Relaxed structures: Pm-3m BaZrO3(110) on Fm-3m Rb2PtCl6(110)

3 cells of BaZrO3(110) on 1 of Rb2PtCl6(110), with [1-11] along [1-10]; the film is strained by −4.3% and −4.3% in the plane and +3.0% along its normal. The learned potential PET-MAD placed the film on the substrate, for up to three pairs of terminations. DFT then relaxed up to 6 Å on each side of the interface, with the rest of the substrate held and the rest of the film rigid, and the same atoms of each slab alone.

The interface (21 Ba, 36 Cl, 63 O, 6 Pt, 12 Rb and 21 Zr atoms), relaxed in r2SCAN+rVV10:
159
Lattice="6.9548 0 0 0 9.8356 0 0 0 57.6" pbc="T T F"
Cl 1.808 4.913 7.236
Cl 5.142 4.918 7.231
Cl 3.479 2.581 8.862
Pt 3.477 4.92 8.857
Cl 3.475 7.259 8.855
Rb 0.002 2.614 8.963
Rb 0.001 7.222 8.965
Cl 1.841 4.918 10.539
Cl 5.117 4.92 10.535
Cl 1.637 0 10.649
Cl 5.317 9.834 10.652
Pt 0 0.002 12.322
Cl 0 2.335 12.337
Rb 3.478 2.467 12.339
Rb 3.479 7.368 12.337
Cl 0.001 7.504 12.34
Cl 1.65 0 13.977
Cl 5.305 0 13.977
Cl 1.828 4.918 14.155
Cl 5.127 4.918 14.155
Rb 0 2.459 15.805
Cl 3.477 2.585 15.805
Pt 3.477 4.918 15.805
Cl 3.477 7.251 15.805
Rb 0 7.377 15.805
Cl 1.828 4.918 17.454
Cl 5.127 4.918 17.454
Cl 1.65 0 17.633
Cl 5.305 0 17.633
Pt 0 0 19.282
Cl 0 2.333 19.282
Rb 3.477 2.459 19.282
Rb 3.477 7.377 19.282
Cl 0 7.503 19.282
Cl 1.65 0 20.932
Cl 5.305 0 20.932
Cl 1.828 4.918 21.11
Cl 5.127 4.918 21.11
Cl 3.484 7.278 22.737
Rb 6.934 2.486 22.796
Cl 3.477 2.614 22.808
Pt 3.481 4.94 22.769
Rb 6.937 7.405 22.776
Cl 1.55 0.042 24.422
Cl 1.853 4.969 24.44
Cl 5.137 4.964 24.421
Cl 5.24 0.134 24.845
Rb 3.548 7.49 26.11
Pt 0.161 0.087 26.272
Cl 0.185 2.431 26.288
Cl 0.102 7.59 26.275
Rb 3.744 2.666 26.653
Cl 2.075 0.156 27.556
Cl 5.662 0.155 28.145
O 3.491 1.825 29.587
O 5.699 4.958 29.606
O 1.195 8.172 29.754
O 2.873 4.58 30.341
O 0.78 1.194 30.603
O 5.292 7.738 30.553
Ba 5.59 2.675 30.715
Zr 4.431 5.877 30.741
Zr 6.807 9.166 30.686
Ba 3.22 9.307 30.748
Zr 2.198 2.671 30.754
Ba 0.799 5.972 30.82
O 5.479 0.299 32.223
O 0.863 3.572 32.261
O 3.136 6.814 32.256
O 3.181 2.069 32.36
O 5.356 5.168 32.363
O 0.724 8.534 32.404
O 3.123 9.336 33.745
Ba 0.87 1.088 33.822
Zr 4.382 1.074 33.796
Zr 6.678 4.346 33.812
O 0.789 6.05 33.804
Zr 2.029 7.639 33.789
Ba 5.49 7.648 33.83
O 5.489 2.74 33.875
Ba 3.184 4.373 33.904
O 5.495 0.275 35.341
O 3.179 1.911 35.344
O 0.859 3.553 35.341
O 5.498 5.19 35.344
O 3.177 6.832 35.341
O 0.861 8.468 35.344
O 0.858 1.094 36.868
Zr 2.018 2.733 36.868
Ba 5.496 2.732 36.869
O 3.177 4.373 36.868
Ba 0.859 6.011 36.869
Zr 4.336 6.011 36.868
O 5.495 7.651 36.868
Ba 3.178 9.29 36.869
Zr 6.655 9.29 36.868
O 5.498 0.272 38.398
O 3.177 1.914 38.395
O 0.861 3.55 38.398
O 5.495 5.192 38.395
O 3.179 6.829 38.398
O 0.859 8.471 38.395
Ba 0.859 1.093 39.922
Zr 4.336 1.093 39.922
O 5.495 2.733 39.922
Ba 3.178 4.372 39.922
Zr 6.655 4.372 39.922
O 0.858 6.012 39.922
Zr 2.018 7.651 39.922
Ba 5.496 7.65 39.922
O 3.177 9.291 39.922
O 5.495 0.275 41.449
O 0.859 3.553 41.449
O 3.177 6.832 41.449
O 3.179 1.911 41.452
O 5.498 5.19 41.452
O 0.861 8.468 41.452
O 0.858 1.094 42.976
Zr 2.018 2.733 42.976
Ba 5.496 2.732 42.977
O 3.177 4.373 42.976
Ba 0.859 6.011 42.977
Zr 4.336 6.011 42.976
O 5.495 7.651 42.976
Ba 3.178 9.29 42.977
Zr 6.655 9.29 42.976
O 5.498 0.272 44.506
O 3.177 1.914 44.503
O 0.861 3.55 44.506
O 5.495 5.192 44.503
O 3.179 6.829 44.506
O 0.859 8.471 44.503
Ba 0.869 1.09 45.986
Zr 4.37 1.072 46.047
Ba 3.187 4.369 45.986
Zr 6.688 4.35 46.047
Zr 2.051 7.629 46.047
Ba 5.506 7.647 45.986
O 5.449 2.767 46.054
O 0.812 6.046 46.054
O 3.13 9.324 46.054
O 3.079 1.983 47.464
O 5.397 5.262 47.464
O 0.761 8.54 47.464
O 5.479 0.286 47.597
O 0.843 3.564 47.597
O 3.161 6.843 47.597
Zr 2.187 2.617 49.123
Ba 5.533 2.71 49.063
Zr 4.505 5.896 49.123
Ba 0.896 5.988 49.063
Zr 6.823 9.174 49.123
Ba 3.214 9.267 49.063
O 0.667 1.233 49.384
O 2.985 4.511 49.384
O 5.303 7.79 49.384
O 3.496 1.688 50.176
O 5.814 4.967 50.176
O 1.178 8.245 50.176

The strained slab of Pm-3m BaZrO3(110) alone (21 Ba, 63 O and 21 Zr atoms), relaxed in r2SCAN+rVV10:
105
Lattice="6.9548 0 0 0 9.8356 0 0 0 33.6" pbc="T T F"
O 3.508 1.787 6.551
O 5.827 5.066 6.551
O 1.19 8.345 6.551
O 0.68 1.327 7.334
O 3 4.605 7.337
O 5.319 7.884 7.336
Zr 2.197 2.713 7.6
Ba 5.548 2.803 7.645
Zr 4.516 5.993 7.6
Ba 0.913 6.082 7.645
Zr 6.834 9.271 7.6
Ba 3.231 9.36 7.645
O 5.508 0.373 9.128
O 0.871 3.652 9.128
O 3.189 6.931 9.128
O 3.103 2.07 9.258
O 5.423 5.351 9.258
O 0.787 8.63 9.258
Ba 0.89 1.179 10.732
Zr 4.39 1.163 10.674
O 5.47 2.858 10.676
Zr 6.709 4.441 10.674
Ba 3.208 4.458 10.731
O 0.834 6.136 10.676
Zr 2.072 7.72 10.674
Ba 5.527 7.737 10.732
O 3.153 9.414 10.678
O 5.519 0.365 12.22
O 3.203 2.002 12.222
O 0.882 3.643 12.22
O 5.521 5.28 12.222
O 3.2 6.922 12.22
O 0.884 8.559 12.222
O 0.882 1.185 13.746
Zr 2.042 2.823 13.746
Ba 5.519 2.823 13.747
O 3.2 4.463 13.746
Ba 0.883 6.101 13.747
Zr 4.36 6.102 13.746
O 5.518 7.742 13.746
Ba 3.201 9.38 13.747
Zr 6.678 9.38 13.746
O 5.521 0.362 15.276
O 3.2 2.004 15.273
O 0.884 3.641 15.276
O 5.519 5.283 15.273
O 3.203 6.919 15.276
O 0.882 8.561 15.273
Ba 0.883 1.184 16.801
Zr 4.36 1.184 16.8
O 5.518 2.824 16.8
Ba 3.201 4.462 16.801
Zr 6.678 4.462 16.8
O 0.882 6.102 16.8
Zr 2.042 7.741 16.8
Ba 5.519 7.741 16.801
O 3.2 9.381 16.8
O 5.519 0.365 18.328
O 3.203 2.002 18.33
O 0.882 3.643 18.328
O 5.521 5.28 18.33
O 3.2 6.922 18.328
O 0.884 8.559 18.33
O 0.882 1.185 19.854
Zr 2.042 2.823 19.855
Ba 5.519 2.823 19.855
O 3.2 4.463 19.854
Ba 0.883 6.101 19.855
Zr 4.36 6.102 19.855
O 5.518 7.742 19.854
Ba 3.201 9.38 19.855
Zr 6.678 9.38 19.855
O 5.521 0.362 21.384
O 3.2 2.004 21.381
O 0.884 3.641 21.384
O 5.519 5.283 21.381
O 3.203 6.919 21.384
O 0.882 8.561 21.381
Ba 0.893 1.181 22.864
Zr 4.393 1.162 22.925
O 5.472 2.858 22.932
Zr 6.711 4.441 22.925
Ba 3.211 4.459 22.864
O 0.836 6.136 22.932
Zr 2.075 7.719 22.925
Ba 5.529 7.738 22.864
O 3.154 9.415 22.932
O 3.102 2.073 24.342
O 5.421 5.352 24.342
O 0.784 8.63 24.342
O 5.503 0.376 24.475
O 0.866 3.655 24.475
O 3.184 6.933 24.475
Ba 5.556 2.8 25.941
Ba 0.92 6.079 25.941
Ba 3.238 9.357 25.941
Zr 2.21 2.708 26.001
Zr 4.528 5.986 26.001
Zr 6.847 9.265 26.001
O 0.69 1.323 26.262
O 3.008 4.602 26.262
O 5.326 7.88 26.262
O 3.519 1.779 27.054
O 5.838 5.057 27.054
O 1.201 8.336 27.054
